Crystal record: CaMn2Si2N (I4/mmm)

This crystal was derived from CaCo2Si2N (I4/mmm; itself a constructed crystal) by replacing Co by Mn.

How was it computed?
Structure relaxed by r2SCAN in our DFT code. Relaxed separately: the hybrid HSE06 (our DFT code) and PBEsol (our DFT code).

Computing times, on virtual CPUs of a shared AMD EPYC server
Method | k-points | One run
r2SCAN (our DFT code) | 10×10×10 | 83 s on 1 CPU
PBEsol (our DFT code) | 10×10×10 | 52 s on 1 CPU
r2SCAN+SOC (VASP) | 10×10×10 | not given
MS-PBEl (VASP) | 10×10×10 | not given
MS2 (VASP) | 10×10×10 | not given
HSE06 (our DFT code) | 8×8×8 | 43 s on 8 CPUs
PBEsol+DMFT (w2dynamics) | 12×12×12 | not given
One run is the wall time to compute the 6-atom cell from scratch, at fixed geometry with those k-points, plus any analysis of its bands, orbitals and charges, which differs between methods. DMFT's k-points and times are for primitive cells, which can have fewer atoms, and one run covers its bands and all the iterations of its loop.

r2SCAN tends to overstate a metal's moments. The formation energy's elemental references include antiferromagnetic fcc Mn. HSE06 tends to make a metal's bands too wide and its moments too large, so a GGA is often nearer to measurement. Bulk CaMn2Si2N was computed with parallel spins. At its relaxed geometry under PBEsol, the lower of two antiparallel starts ends about 15 meV per magnetic atom lower, so the moment, gap and stability given are not the ground state's. That test may not hold for r2SCAN, which finds much larger moments.

What does the calculation predict?
Property | Method and value
Formation energy (eV/atom) | r2SCAN gives −0.546, PBEsol gives −0.581
Spin moment per atom (μB) | r2SCAN gives 0.78, HSE06 gives 1.05, PBEsol gives 0.32
Volume per atom (Å³) | r2SCAN gives 14.81, PBEsol gives 13.76
Bulk modulus (GPa) | PBEsol gives 143

It has no band gap in r2SCAN, and the states at the Fermi level are mainly Mn d. It has none in HSE06 either. Dynamical mean-field theory (PBEsol+DMFT in w2dynamics; U = 6.8 eV and J = 0.76 eV on Mn d; a static U of 6 eV on N p) describes the paramagnet at 600 K. Such results depend on U and J, and some true Mott insulators stay metals. The paramagnet is a metal whose quasiparticles are damped, so its mass enhancement is rough. It has a mass enhancement of 4.4 and unscreened d moments of up to 1.8 μB.

What is known of its stability?
At 0 K, r2SCAN finds no imaginary vibration at the zone centre.

Where are the atoms?
The crystal is tetragonal (I4/mmm). Its primitive cell in fractional coordinates:
a, b, c = 3.746, 3.746, 6.863 Å; α, β, γ = 105.84°, 74.16°, 90°
N 0.5 0.5 0
Si 0.3641 0.6359 0.2718
Si 0.6359 0.3641 0.7282
Ca 0 0 0
Mn 0.75 0.75 0.5
Mn 0.25 0.25 0.5